Relaxed point defects in Nb4Ni5Sn5 (I-4)

Each is one defect in a periodic cell, named by the atoms that it adds and removes. Nearby atoms may have rearranged, and its site needn't be the most stable one. Unless it was free, the lattice is the bulk crystal's, which may come from another functional.

One interstitial Nb atom (Nb41Ni50Sn50, charge +4, atomic moments summing to 0.9 μB), relaxed in r2SCAN:
141
Lattice="-9.3599 9.3599 5.9487 4.68 14.0399 2.9744 -9.3599 0 -11.8975" pbc="T T T"
Nb -8.456 1.871 -10.379
Sn -9.371 4.677 -10.399
Ni -10.384 2.678 -9.031
Ni -8.368 6.675 -9.049
Ni -6.673 10.361 -8.788
Sn -6.749 5.524 -7.477
Nb -7.496 8.441 -7.456
Nb -11.231 10.279 -7.456
Sn -6.736 14.882 -7.48
Sn -8.525 2.058 -7.392
Nb -5.63 2.803 -7.41
Nb -13.121 6.546 -7.406
Sn -10.209 7.31 -7.387
Sn -4.688 9.371 -7.439
Sn -8.519 11.409 -7.409
Nb -5.593 12.177 -7.424
Ni -15.042 7.38 -6.082
Ni -5.659 7.358 -6.089
Ni -13.033 11.364 -6.066
Ni -3.673 11.359 -6.091
Ni -9.358 9.376 -5.929
Ni -9.362 18.702 -5.927
Ni -7.363 3.677 -5.813
Ni -11.359 5.671 -5.804
Ni -7.366 13.03 -5.821
Ni -11.366 15.047 -5.822
Sn -9.367 14.038 -4.608
Sn -9.345 4.691 -4.464
Nb -6.53 5.598 -4.491
Sn -3.781 6.692 -4.46
Sn -7.292 8.505 -4.508
Sn -2.056 10.213 -4.501
Sn -11.378 10.256 -4.466
Nb -12.196 13.132 -4.504
Nb -2.807 13.122 -4.49
Nb -6.537 14.947 -4.501
Nb -15.927 14.962 -4.489
Sn -7.347 17.831 -4.456
Sn -11.415 19.579 -4.505
Sn -5.518 2.623 -4.414
Sn -13.197 6.759 -4.418
Nb -10.276 7.502 -4.435
Nb -8.422 11.223 -4.449
Sn -14.9 11.987 -4.427
Sn -5.509 11.98 -4.442
Sn -13.22 16.101 -4.439
Nb -10.301 16.857 -4.45
Ni -8.348 6.673 -3.11
Ni -0.999 12.045 -3.107
Ni -4.656 4.676 -2.987
Ni -10.293 12.183 -2.998
Ni -4.664 14.024 -2.993
Ni -14.062 14.054 -2.993
Ni -8.43 15.896 -2.997
Ni -2.671 8.341 -2.862
Ni -6.638 10.352 -2.871
Ni -12.077 17.727 -2.871
Ni -12.033 8.381 -2.835
Ni -16.039 10.37 -2.839
Nb -1.873 0.904 -1.503
Sn -2.622 3.827 -1.51
Sn -6.725 5.506 -1.533
Nb -3.75 6.536 -1.465
Nb -7.47 8.405 -1.514
Sn -4.663 9.341 -1.499
Sn -14.05 9.354 -1.493
Nb -11.239 10.255 -1.484
Nb -1.867 10.273 -1.511
Nb -5.572 12.157 -1.489
Sn -12.16 13.146 -1.53
Sn -2.611 13.197 -1.527
Nb -9.359 14.041 -1.485
Sn -6.559 14.937 -1.529
Nb -13.144 15.923 -1.49
Nb -3.727 15.919 -1.455
Nb -7.476 17.83 -1.483
Nb -11.238 19.679 -1.52
Sn -11.986 22.577 -1.531
Sn -10.194 7.293 -1.448
Sn -0.841 7.306 -1.433
Sn -8.461 11.239 -1.448
Sn -10.256 16.843 -1.444
Ni -5.674 7.355 -0.139
Ni -13.046 11.321 -0.109
Ni -3.699 11.356 -0.143
Ni -5.671 16.76 -0.105
Ni -9.372 9.347 0.018
Ni -0.007 9.361 0.004
Ni -7.51 13.107 0.024
Ni -11.209 14.972 0.025
Ni -9.34 18.74 0.02
Ni -1.995 5.678 0.136
Ni 1.986 13.029 0.142
Ni -1.99 15.041 0.135
Sn -7.294 8.506 1.446
Sn -2.071 10.202 1.449
Nb -2.818 3.758 1.476
Nb -6.541 5.591 1.462
Sn -3.837 6.724 1.534
Nb -0.923 7.498 1.52
Sn 2.049 8.517 1.456
Sn -11.431 10.183 1.467
Nb -8.454 11.206 1.53
Nb 0.911 11.221 1.514
Sn -5.575 12.028 1.486
Nb -12.17 13.102 1.476
Nb -2.822 13.117 1.459
Sn -0.007 14.033 1.493
Nb -6.547 14.978 1.474
Sn -3.827 16.093 1.532
Nb -10.262 16.874 1.53
Nb -0.911 16.854 1.513
Sn -7.29 17.893 1.47
Nb -8.431 20.6 1.519
Sn -9.361 14.039 1.634
Ni -10.368 12.034 2.846
Ni -1.014 12.043 2.845
Ni -8.355 16.042 2.846
Ni 0.999 16.028 2.848
Ni -4.706 14.038 2.959
Ni 4.677 14.039 2.974
Ni -2.693 8.356 3.114
Ni -6.682 10.379 3.085
Ni -2.689 17.715 3.107
Ni -6.668 19.729 3.114
Nb -7.495 8.453 4.431
Sn -2.642 13.2 4.407
Sn -6.74 14.885 4.433
Sn -4.683 9.369 4.454
Sn -8.522 11.406 4.511
Nb -5.604 12.176 4.482
Nb -3.777 15.908 4.477
Sn -0.85 16.666 4.492
Nb -7.495 17.814 4.45
Sn -4.676 18.721 4.462
Sn -8.52 20.774 4.505
Nb -5.599 21.529 4.495
Ni -5.693 16.733 5.815
Ni -3.674 20.715 5.814
Ni -7.38 13.035 6.078
Sn -5.522 21.337 7.473

One interstitial Sn atom (Nb40Ni50Sn51, charge +4), relaxed in r2SCAN:
141
Lattice="-9.3599 9.3599 5.9487 4.68 14.0399 2.9744 -9.3599 0 -11.8975" pbc="T T T"
Nb -8.458 1.871 -10.381
Sn -9.372 4.678 -10.4
Ni -10.383 2.679 -9.032
Ni -8.369 6.674 -9.05
Ni -6.676 10.361 -8.788
Sn -6.75 5.524 -7.478
Nb -7.497 8.44 -7.457
Nb -11.23 10.278 -7.459
Sn -6.736 14.882 -7.481
Sn -8.528 2.057 -7.389
Nb -5.645 2.798 -7.41
Nb -13.122 6.55 -7.405
Sn -10.209 7.31 -7.389
Sn -4.69 9.373 -7.437
Sn -8.519 11.408 -7.408
Nb -5.595 12.178 -7.423
Ni -15.043 7.388 -6.084
Ni -5.662 7.356 -6.088
Ni -13.036 11.364 -6.068
Ni -3.677 11.365 -6.091
Ni -9.361 9.372 -5.931
Ni -9.358 18.704 -5.929
Ni -7.362 3.677 -5.813
Ni -11.36 5.673 -5.805
Ni -7.359 13.026 -5.821
Ni -11.374 15.052 -5.821
Sn -9.367 14.038 -4.648
Sn -9.345 4.688 -4.467
Nb -6.532 5.592 -4.492
Sn -3.792 6.705 -4.454
Sn -7.294 8.498 -4.507
Sn -11.389 10.246 -4.473
Sn -2.059 10.215 -4.503
Nb -8.426 11.208 -4.452
Nb -12.202 13.13 -4.509
Nb -2.808 13.122 -4.49
Nb -6.533 14.947 -4.507
Nb -15.929 14.961 -4.49
Nb -10.298 16.872 -4.452
Sn -7.336 17.839 -4.459
Sn -11.417 19.584 -4.504
Sn -5.516 2.617 -4.417
Sn -13.199 6.76 -4.418
Nb -10.276 7.498 -4.434
Sn -14.903 11.984 -4.428
Sn -5.513 11.975 -4.438
Sn -13.219 16.109 -4.436
Ni -8.349 6.662 -3.112
Ni -1.001 12.045 -3.106
Ni -4.657 4.674 -2.989
Ni -10.315 12.137 -3.03
Ni -4.658 14.024 -2.992
Ni -14.068 14.055 -2.998
Ni -8.412 15.94 -3.027
Ni -2.672 8.341 -2.858
Ni -6.631 10.337 -2.87
Ni -12.085 17.74 -2.869
Ni -12.033 8.378 -2.837
Ni -16.046 10.369 -2.841
Nb -1.871 0.901 -1.507
Sn -2.62 3.825 -1.51
Sn -6.724 5.499 -1.532
Nb -3.748 6.533 -1.463
Nb -7.466 8.386 -1.517
Sn -4.663 9.335 -1.493
Sn -14.052 9.354 -1.495
Nb -11.241 10.246 -1.49
Nb -1.867 10.273 -1.512
Nb -5.566 12.153 -1.487
Sn -12.186 13.137 -1.532
Sn -2.61 13.196 -1.526
Sn -9.36 14.037 -1.486
Sn -6.535 14.946 -1.53
Nb -13.15 15.926 -1.488
Nb -7.476 17.836 -1.485
Nb -11.244 19.695 -1.522
Sn -11.991 22.581 -1.533
Sn -10.194 7.289 -1.447
Sn -0.839 7.304 -1.434
Sn -8.452 11.208 -1.446
Nb -3.712 15.922 -1.45
Sn -10.266 16.871 -1.443
Ni -5.671 7.346 -0.137
Ni -13.054 11.316 -0.111
Ni -3.694 11.356 -0.141
Ni -5.662 16.763 -0.105
Ni -0.005 0.001 -0.003
Ni -9.37 9.332 0.02
Ni -0.007 9.36 0.004
Ni -9.343 18.752 0.022
Ni -1.993 5.676 0.135
Ni 1.988 13.028 0.142
Ni -7.458 13.081 0.053
Ni -11.258 14.997 0.054
Ni -1.983 15.039 0.138
Sn -7.293 8.5 1.444
Sn -2.067 10.202 1.448
Nb -2.819 3.759 1.473
Nb -6.541 5.589 1.464
Sn -3.835 6.725 1.533
Nb -0.923 7.498 1.518
Sn 2.048 8.516 1.456
Sn -11.428 10.182 1.46
Nb -8.448 11.197 1.533
Nb 0.911 11.22 1.514
Sn -5.563 12.013 1.492
Nb -12.181 13.105 1.478
Nb -2.816 13.118 1.458
Sn -0.002 14.032 1.497
Nb -6.532 14.973 1.477
Sn -3.821 16.096 1.531
Nb -10.266 16.882 1.534
Nb -0.907 16.851 1.515
Sn -7.293 17.892 1.465
Nb -8.432 20.601 1.52
Sn -9.357 14.038 1.672
Ni -10.372 12.027 2.844
Ni -1.013 12.043 2.845
Ni -8.35 16.048 2.845
Ni 1.002 16.028 2.849
Ni -4.699 14.039 2.959
Ni -2.692 8.358 3.112
Ni -6.68 10.377 3.087
Ni -2.685 17.711 3.11
Ni -6.671 19.726 3.114
Nb -7.497 8.454 4.428
Sn -2.64 13.199 4.409
Sn -6.739 14.887 4.432
Nb -7.496 17.817 4.449
Sn -4.682 9.371 4.451
Sn -8.523 11.409 4.508
Nb -5.604 12.177 4.484
Nb -3.777 15.909 4.481
Sn -0.848 16.664 4.493
Sn -4.677 18.719 4.461
Sn -8.521 20.775 4.505
Nb -5.6 21.524 4.496
Ni -5.694 16.732 5.815
Ni -3.675 20.713 5.813
Ni -7.38 13.036 6.076
Sn -5.522 21.334 7.474

One interstitial Nb atom (Nb41Ni50Sn50, charge +5), relaxed in r2SCAN:
141
Lattice="-9.3599 9.3599 5.9487 4.68 14.0399 2.9744 -9.3599 0 -11.8975" pbc="T T T"
Nb -8.458 1.87 -10.378
Sn -9.371 4.677 -10.398
Ni -10.385 2.676 -9.029
Ni -8.367 6.673 -9.049
Ni -6.675 10.361 -8.787
Sn -6.751 5.523 -7.476
Nb -7.498 8.44 -7.456
Nb -11.231 10.278 -7.457
Sn -6.736 14.882 -7.481
Sn -8.524 2.06 -7.392
Nb -5.63 2.803 -7.409
Nb -13.121 6.546 -7.406
Sn -10.209 7.308 -7.387
Sn -4.689 9.371 -7.439
Sn -8.52 11.41 -7.409
Nb -5.594 12.177 -7.425
Ni -15.043 7.379 -6.082
Ni -5.658 7.355 -6.089
Ni -13.033 11.366 -6.065
Ni -3.673 11.359 -6.092
Ni -9.358 9.376 -5.929
Ni -9.363 18.7 -5.928
Ni -7.361 3.674 -5.811
Ni -11.36 5.669 -5.804
Ni -7.366 13.031 -5.817
Ni -11.366 15.046 -5.818
Sn -9.366 14.039 -4.603
Sn -9.344 4.69 -4.465
Nb -6.53 5.596 -4.49
Sn -3.78 6.691 -4.46
Sn -7.292 8.502 -4.508
Sn -2.057 10.213 -4.501
Sn -11.377 10.257 -4.466
Nb -8.421 11.22 -4.451
Nb -12.2 13.136 -4.507
Nb -2.807 13.122 -4.492
Nb -6.533 14.941 -4.505
Nb -15.928 14.96 -4.488
Nb -10.303 16.859 -4.451
Sn -7.35 17.828 -4.455
Sn -11.416 19.58 -4.504
Sn -5.518 2.618 -4.416
Sn -13.197 6.761 -4.418
Nb -10.277 7.501 -4.436
Sn -14.901 11.983 -4.427
Sn -5.509 11.974 -4.444
Sn -13.221 16.108 -4.441
Ni -8.348 6.67 -3.111
Ni -1.001 12.045 -3.108
Ni -4.654 4.673 -2.99
Ni -10.291 12.188 -2.995
Ni -4.669 14.022 -2.991
Ni -14.057 14.056 -2.993
Ni -8.433 15.89 -2.993
Ni -2.67 8.339 -2.861
Ni -6.637 10.351 -2.871
Ni -12.078 17.726 -2.869
Ni -12.033 8.382 -2.835
Ni -16.04 10.37 -2.838
Nb -1.872 0.903 -1.504
Sn -2.621 3.825 -1.508
Sn -6.724 5.504 -1.533
Nb -3.75 6.534 -1.464
Nb -7.471 8.401 -1.515
Sn -4.663 9.338 -1.497
Sn -14.05 9.353 -1.493
Nb -11.239 10.25 -1.485
Nb -1.867 10.272 -1.511
Nb -5.57 12.156 -1.491
Sn -12.159 13.144 -1.528
Sn -2.611 13.195 -1.528
Nb -9.359 14.039 -1.488
Sn -6.561 14.938 -1.528
Nb -13.147 15.922 -1.491
Nb -3.727 15.917 -1.454
Nb -7.476 17.834 -1.483
Nb -11.238 19.68 -1.52
Sn -11.987 22.577 -1.531
Sn -10.194 7.29 -1.447
Sn -0.841 7.303 -1.432
Sn -8.46 11.235 -1.448
Sn -10.256 16.844 -1.444
Ni -5.675 7.353 -0.139
Ni -13.042 11.321 -0.109
Ni -3.7 11.357 -0.144
Ni -5.674 16.758 -0.105
Ni -9.373 9.345 0.018
Ni -0.007 9.36 0.003
Ni -7.509 13.107 0.019
Ni -11.208 14.97 0.02
Ni -9.34 18.74 0.019
Ni -1.995 5.676 0.137
Ni 1.988 13.029 0.142
Ni -1.99 15.04 0.134
Sn -7.294 8.503 1.446
Sn -2.071 10.201 1.448
Nb -2.818 3.759 1.476
Nb -6.541 5.589 1.462
Sn -3.837 6.726 1.534
Nb -0.923 7.498 1.52
Sn 2.048 8.517 1.456
Sn -11.428 10.181 1.466
Nb -8.454 11.201 1.531
Nb 0.91 11.22 1.514
Sn -5.575 12.026 1.485
Nb -12.171 13.099 1.478
Nb -2.82 13.116 1.458
Sn -0.005 14.033 1.495
Nb -6.544 14.979 1.476
Sn -3.825 16.095 1.53
Nb -10.262 16.877 1.531
Nb -0.91 16.853 1.513
Sn -7.294 17.893 1.47
Nb -8.431 20.601 1.519
Sn -9.358 14.038 1.627
Ni -10.366 12.036 2.841
Ni -1.015 12.043 2.844
Ni -8.356 16.038 2.842
Ni 1.001 16.029 2.848
Ni -4.705 14.041 2.958
Ni 4.676 14.039 2.974
Ni -2.692 8.356 3.114
Ni -6.682 10.38 3.085
Ni -2.688 17.712 3.108
Ni -6.671 19.726 3.114
Nb -7.496 8.452 4.43
Sn -2.642 13.199 4.407
Sn -6.741 14.885 4.435
Sn -4.683 9.369 4.454
Sn -8.522 11.408 4.51
Nb -5.603 12.176 4.482
Nb -3.777 15.908 4.477
Sn -0.849 16.663 4.491
Nb -7.497 17.815 4.451
Sn -4.677 18.719 4.462
Sn -8.521 20.775 4.505
Nb -5.6 21.526 4.495
Ni -5.694 16.731 5.815
Ni -3.674 20.713 5.813
Ni -7.378 13.034 6.079
Sn -5.522 21.334 7.473

One Nb vacancy (Nb39Ni50Sn50, charge -5), relaxed in r2SCAN:
139
Lattice="-9.3599 9.3599 5.9487 4.68 14.0399 2.9744 -9.3599 0 -11.8975" pbc="T T T"
Sn -9.311 4.543 -10.41
Ni -10.479 2.742 -8.971
Ni -8.38 6.667 -9.034
Ni -6.695 10.335 -8.795
Sn -8.498 2.032 -7.536
Sn -6.725 5.519 -7.482
Sn -6.609 14.924 -7.475
Nb -5.588 2.807 -7.431
Nb -13.145 6.564 -7.393
Sn -10.217 7.307 -7.394
Nb -7.507 8.431 -7.448
Sn -4.694 9.368 -7.44
Nb -11.238 10.274 -7.448
Sn -8.518 11.418 -7.395
Nb -5.599 12.189 -7.424
Ni -5.682 7.372 -6.072
Ni -3.678 11.348 -6.102
Ni -13.043 11.353 -6.059
Ni -15.067 7.394 -6.048
Ni -9.366 9.364 -5.938
Ni -7.384 3.672 -5.831
Ni -11.366 5.706 -5.794
Ni -7.38 13.04 -5.819
Ni -11.353 15.045 -5.825
Sn -9.364 4.681 -4.482
Nb -6.552 5.592 -4.499
Sn -7.31 8.521 -4.491
Sn -11.419 10.217 -4.485
Sn -2.063 10.214 -4.502
Nb -12.197 13.125 -4.478
Nb -2.8 13.127 -4.506
Sn -9.359 14.051 -4.469
Nb -15.922 14.952 -4.494
Nb -6.525 14.982 -4.495
Sn -7.351 17.902 -4.466
Sn -11.418 19.584 -4.49
Sn -5.524 2.635 -4.439
Sn -3.838 6.728 -4.423
Sn -13.217 6.758 -4.408
Nb -10.283 7.506 -4.43
Nb -8.439 11.241 -4.435
Sn -14.99 11.957 -4.421
Sn -5.519 12.007 -4.431
Sn -13.206 16.095 -4.432
Nb -10.288 16.864 -4.436
Ni -8.359 6.668 -3.105
Ni -0.988 12.02 -3.081
Ni -10.358 12.058 -3.094
Ni -8.383 16.041 -3.087
Ni -4.681 4.68 -2.977
Ni -4.667 14.039 -2.953
Ni -14.03 14.054 -2.98
Ni -12.037 8.36 -2.832
Ni -2.689 8.357 -2.845
Ni -6.668 10.366 -2.84
Ni -12.065 17.727 -2.849
Ni -15.893 10.311 -2.738
Nb -1.846 0.903 -1.503
Sn -2.626 3.827 -1.513
Sn -6.725 5.523 -1.53
Nb -3.753 6.539 -1.462
Sn -0.834 7.302 -1.454
Nb -7.49 8.444 -1.505
Sn -4.679 9.358 -1.488
Nb -11.214 10.285 -1.497
Nb -1.866 10.269 -1.505
Nb -5.592 12.181 -1.462
Sn -11.992 13.202 -1.52
Sn -2.624 13.188 -1.532
Sn -6.73 14.89 -1.54
Nb -13.126 15.914 -1.465
Nb -3.758 15.901 -1.502
Nb -7.503 17.811 -1.504
Nb -11.247 19.673 -1.51
Sn -12.07 22.719 -1.513
Sn -10.197 7.311 -1.445
Sn -14.002 9.343 -1.415
Sn -8.51 11.414 -1.434
Sn -10.221 16.692 -1.448
Ni -5.676 7.368 -0.13
Ni -3.677 11.344 -0.125
Ni -13.003 11.358 -0.103
Ni -5.677 16.737 -0.141
Ni -0.001 9.35 -0.002
Ni -9.349 9.358 0.006
Ni -9.363 18.73 0.007
Ni -1.975 5.692 0.117
Ni -7.361 13.045 0.133
Ni 1.983 13.021 0.124
Ni -11.345 15.05 0.134
Ni -1.974 15.035 0.119
Nb -6.534 14.966 1.447
Sn -7.3 17.882 1.445
Nb -2.783 3.765 1.481
Nb -6.539 5.592 1.463
Sn -3.826 6.72 1.528
Nb -0.912 7.459 1.515
Sn -7.303 8.512 1.461
Sn 2.038 8.495 1.453
Sn -11.392 10.208 1.471
Sn -2.048 10.185 1.456
Nb -8.433 11.228 1.547
Nb 0.912 11.214 1.514
Sn -5.521 11.989 1.537
Nb -12.159 13.127 1.479
Nb -2.805 13.12 1.458
Sn -9.349 14.043 1.493
Sn 0.013 14.033 1.496
Sn -3.821 16.092 1.501
Nb -10.278 16.867 1.508
Nb -0.904 16.851 1.507
Nb -8.438 20.585 1.517
Ni -1.011 12.044 2.85
Ni -8.356 16.047 2.827
Ni 1.009 16.024 2.845
Ni -10.336 12.057 2.861
Ni -4.662 14.057 2.948
Ni -2.699 8.355 3.112
Ni -6.69 10.364 3.108
Ni -2.681 17.716 3.096
Ni -6.663 19.724 3.102
Sn -2.643 13.19 4.43
Sn -6.703 14.919 4.39
Nb -7.49 17.81 4.438
Sn -4.672 18.72 4.442
Nb -7.52 8.454 4.457
Sn -4.699 9.372 4.468
Nb -5.626 12.183 4.5
Nb -3.753 15.909 4.479
Sn -0.824 16.67 4.5
Sn -8.512 20.76 4.505
Nb -5.596 21.538 4.488
Sn -8.51 11.398 4.651
Ni -5.672 16.756 5.805
Ni -3.68 20.692 5.8
Ni -7.297 13.145 6.007
Ni -0.024 18.737 5.962
Sn -5.538 21.283 7.451
Ni -4.743 23.283 8.821

Ni in place of one Nb atom (Nb39Ni51Sn50, charge -4, atomic moments summing to 1 μB), relaxed in r2SCAN:
140
Lattice="-9.3599 9.3599 5.9487 4.68 14.0399 2.9744 -9.3599 0 -11.8975" pbc="T T T"
Sn -9.322 4.574 -10.4
Ni -8.331 1.987 -10.303
Ni -10.444 2.719 -9.004
Ni -8.373 6.664 -9.034
Ni -6.69 10.339 -8.794
Sn -8.512 2.049 -7.493
Sn -6.723 5.524 -7.476
Sn -6.624 14.912 -7.478
Nb -5.588 2.815 -7.417
Nb -13.137 6.558 -7.395
Sn -10.212 7.308 -7.391
Nb -7.502 8.433 -7.446
Sn -4.69 9.365 -7.438
Nb -11.236 10.273 -7.449
Sn -8.517 11.414 -7.393
Nb -5.601 12.18 -7.421
Ni -5.68 7.372 -6.068
Ni -3.677 11.346 -6.097
Ni -13.043 11.35 -6.06
Ni -15.063 7.395 -6.049
Ni -9.364 9.362 -5.938
Ni -9.372 18.731 -5.936
Ni -7.38 3.676 -5.827
Ni -11.36 5.698 -5.798
Ni -7.38 13.038 -5.816
Ni -11.352 15.044 -5.821
Sn -9.362 4.681 -4.472
Nb -6.552 5.594 -4.492
Sn -7.311 8.519 -4.49
Sn -11.412 10.215 -4.487
Sn -2.062 10.212 -4.501
Nb -12.191 13.125 -4.476
Nb -2.804 13.123 -4.498
Sn -9.359 14.047 -4.467
Nb -15.913 14.962 -4.486
Nb -6.533 14.974 -4.488
Sn -7.324 17.891 -4.478
Sn -11.41 19.582 -4.489
Sn -5.525 2.635 -4.43
Sn -3.836 6.726 -4.42
Sn -13.21 6.751 -4.41
Nb -10.281 7.501 -4.429
Nb -8.436 11.238 -4.433
Sn -14.948 11.964 -4.412
Sn -5.52 12.003 -4.428
Sn -13.198 16.096 -4.427
Nb -10.282 16.862 -4.437
Ni -8.359 6.669 -3.101
Ni -0.992 12.029 -3.09
Ni -10.358 12.056 -3.093
Ni -8.374 16.041 -3.092
Ni -4.681 4.68 -2.974
Ni -4.669 14.039 -2.951
Ni -14.029 14.055 -2.976
Ni -12.04 8.361 -2.834
Ni -2.688 8.356 -2.843
Ni -15.941 10.334 -2.755
Ni -6.669 10.363 -2.838
Ni -12.059 17.728 -2.847
Nb -1.857 0.904 -1.508
Sn -2.627 3.827 -1.515
Sn -6.725 5.523 -1.526
Nb -3.753 6.54 -1.461
Sn -0.838 7.305 -1.452
Nb -7.488 8.442 -1.503
Sn -4.678 9.357 -1.486
Nb -11.219 10.284 -1.499
Nb -1.867 10.272 -1.507
Nb -5.593 12.179 -1.463
Sn -11.989 13.201 -1.518
Sn -2.625 13.189 -1.528
Sn -6.729 14.888 -1.535
Nb -13.123 15.914 -1.463
Nb -3.758 15.901 -1.493
Nb -7.497 17.807 -1.505
Nb -11.246 19.674 -1.507
Sn -12.067 22.698 -1.516
Sn -10.2 7.311 -1.444
Sn -14.02 9.35 -1.447
Sn -8.51 11.41 -1.432
Sn -10.217 16.693 -1.446
Ni -5.676 7.366 -0.127
Ni -3.677 11.343 -0.125
Ni -13.013 11.355 -0.11
Ni -5.678 16.734 -0.136
Ni 0 9.348 -0.001
Ni -9.352 9.357 0.007
Ni -9.361 18.729 0.008
Ni -1.975 5.686 0.118
Ni -7.363 13.042 0.136
Ni 1.981 13.022 0.125
Ni -11.345 15.049 0.135
Ni -1.977 15.035 0.125
Sn -7.302 17.88 1.448
Nb -2.796 3.764 1.477
Nb -6.54 5.591 1.467
Sn -3.826 6.72 1.527
Nb -0.911 7.459 1.516
Sn -7.305 8.511 1.459
Sn 2.038 8.499 1.455
Sn -11.394 10.209 1.466
Sn -2.046 10.185 1.454
Nb -8.435 11.229 1.545
Nb 0.913 11.216 1.515
Sn -5.522 11.987 1.533
Nb -12.162 13.126 1.477
Nb -2.806 13.117 1.462
Sn -9.352 14.042 1.493
Sn 0.008 14.033 1.497
Nb -6.538 14.962 1.454
Sn -3.823 16.087 1.509
Nb -10.276 16.864 1.51
Nb -0.906 16.851 1.511
Nb -8.439 20.587 1.516
Ni -8.356 16.042 2.834
Ni 1.008 16.028 2.847
Ni -1.01 12.042 2.85
Ni -10.339 12.056 2.863
Ni -4.668 14.049 2.96
Ni -2.694 8.352 3.112
Ni -6.687 10.364 3.109
Ni -2.683 17.713 3.101
Ni -6.665 19.723 3.104
Sn -2.64 13.188 4.431
Sn -6.716 14.904 4.405
Nb -7.49 17.806 4.44
Sn -4.673 18.719 4.447
Nb -7.516 8.447 4.453
Sn -4.694 9.367 4.467
Nb -5.617 12.177 4.491
Nb -3.757 15.906 4.483
Sn -0.83 16.667 4.502
Sn -8.514 20.758 4.504
Nb -5.597 21.536 4.49
Sn -8.513 11.388 4.633
Ni -5.675 16.746 5.811
Ni -3.68 20.694 5.807
Ni -7.309 13.112 6.033
Sn -5.537 21.302 7.46
Ni -4.735 23.306 8.841

One Nb vacancy (Nb39Ni50Sn50, charge -4, atomic moments summing to 0.8 μB), relaxed in r2SCAN:
139
Lattice="-9.3599 9.3599 5.9487 4.68 14.0399 2.9744 -9.3599 0 -11.8975" pbc="T T T"
Sn -9.318 4.569 -10.401
Ni -10.427 2.723 -8.996
Ni -8.376 6.672 -9.038
Ni -14.045 4.689 -8.912
Ni -6.695 10.338 -8.792
Sn -8.5 2.042 -7.496
Sn -6.728 5.525 -7.48
Sn -6.65 14.907 -7.477
Nb -5.585 2.821 -7.423
Nb -13.138 6.561 -7.397
Sn -10.217 7.312 -7.393
Nb -7.507 8.434 -7.449
Sn -4.692 9.366 -7.441
Nb -11.246 10.278 -7.445
Sn -8.52 11.414 -7.393
Nb -5.596 12.185 -7.423
Ni -15.064 7.39 -6.051
Ni -5.683 7.371 -6.072
Ni -3.678 11.345 -6.098
Ni -13.059 11.353 -6.055
Ni -9.371 9.364 -5.937
Ni -7.374 3.673 -5.828
Ni -11.362 5.698 -5.801
Ni -7.38 13.035 -5.815
Ni -11.352 15.043 -5.822
Sn -9.361 4.681 -4.478
Nb -6.551 5.592 -4.494
Sn -7.314 8.519 -4.492
Sn -11.424 10.216 -4.486
Sn -2.061 10.21 -4.503
Nb -12.201 13.124 -4.478
Nb -2.808 13.123 -4.503
Sn -9.361 14.045 -4.468
Nb -15.919 14.963 -4.488
Nb -6.522 14.962 -4.491
Sn -7.33 17.889 -4.477
Sn -11.41 19.582 -4.493
Sn -5.521 2.634 -4.432
Sn -3.836 6.727 -4.424
Sn -13.213 6.752 -4.412
Nb -10.285 7.503 -4.43
Nb -8.443 11.236 -4.433
Sn -15.004 11.972 -4.417
Sn -5.521 11.997 -4.428
Sn -13.201 16.097 -4.43
Nb -10.283 16.859 -4.44
Ni -8.36 6.668 -3.104
Ni -0.997 12.024 -3.087
Ni -10.362 12.055 -3.096
Ni -8.369 16.038 -3.097
Ni -4.68 4.681 -2.975
Ni -4.668 14.038 -2.953
Ni -14.031 14.058 -2.976
Ni -12.047 8.362 -2.831
Ni -2.689 8.356 -2.845
Ni -6.671 10.364 -2.839
Ni -12.058 17.726 -2.85
Ni -15.907 10.318 -2.746
Nb -1.845 0.905 -1.502
Sn -2.624 3.829 -1.517
Sn -6.725 5.525 -1.528
Nb -3.753 6.542 -1.462
Sn -0.836 7.305 -1.453
Nb -7.49 8.443 -1.504
Sn -4.68 9.358 -1.487
Nb -11.22 10.286 -1.499
Nb -1.869 10.27 -1.505
Nb -5.596 12.178 -1.461
Sn -11.99 13.204 -1.521
Sn -2.627 13.187 -1.528
Sn -6.726 14.889 -1.536
Nb -13.123 15.916 -1.464
Nb -3.754 15.901 -1.488
Sn -10.214 16.69 -1.451
Nb -7.495 17.808 -1.506
Nb -11.246 19.67 -1.511
Sn -12.07 22.705 -1.517
Sn -10.201 7.314 -1.446
Sn -14.011 9.346 -1.405
Sn -8.512 11.413 -1.434
Ni -5.677 7.367 -0.129
Ni -3.68 11.344 -0.124
Ni -13.009 11.361 -0.108
Ni -5.676 16.737 -0.139
Ni -9.352 9.36 0.004
Ni -0.003 9.354 -0.002
Ni -9.36 18.729 0.004
Ni -1.976 5.692 0.119
Ni -7.363 13.044 0.133
Ni 1.982 13.024 0.124
Ni -1.977 15.035 0.124
Ni -11.343 15.05 0.133
Nb -6.537 14.965 1.449
Sn -7.301 17.882 1.444
Nb -2.779 3.762 1.468
Nb -6.537 5.592 1.464
Sn -3.824 6.721 1.527
Nb -0.914 7.469 1.513
Sn -7.306 8.511 1.46
Sn 2.039 8.502 1.451
Sn -11.392 10.211 1.468
Sn -2.05 10.191 1.457
Nb -8.434 11.229 1.544
Nb 0.91 11.219 1.515
Sn -5.524 11.99 1.536
Nb -12.157 13.128 1.478
Nb -2.807 13.12 1.462
Sn -9.349 14.043 1.495
Sn 0.011 14.035 1.497
Sn -3.822 16.091 1.509
Nb -10.277 16.864 1.507
Nb -0.906 16.851 1.508
Nb -8.442 20.584 1.515
Ni -8.357 16.048 2.829
Ni 1.007 16.03 2.844
Ni -1.013 12.046 2.854
Ni -10.336 12.056 2.863
Ni -4.666 14.056 2.951
Ni -2.7 8.357 3.112
Ni -6.693 10.364 3.107
Ni -2.679 17.716 3.099
Ni -6.666 19.726 3.1
Sn -2.652 13.188 4.432
Sn -6.703 14.925 4.392
Nb -7.49 17.813 4.438
Sn -4.672 18.722 4.441
Nb -7.521 8.451 4.457
Sn -4.702 9.371 4.468
Nb -5.64 12.182 4.497
Nb -3.754 15.911 4.481
Sn -0.826 16.669 4.5
Sn -8.514 20.762 4.503
Nb -5.597 21.538 4.487
Sn -8.509 11.389 4.651
Ni -5.671 16.758 5.807
Ni -3.679 20.692 5.801
Ni -7.31 13.151 6.01
Sn -5.541 21.285 7.45
Ni -4.748 23.285 8.829
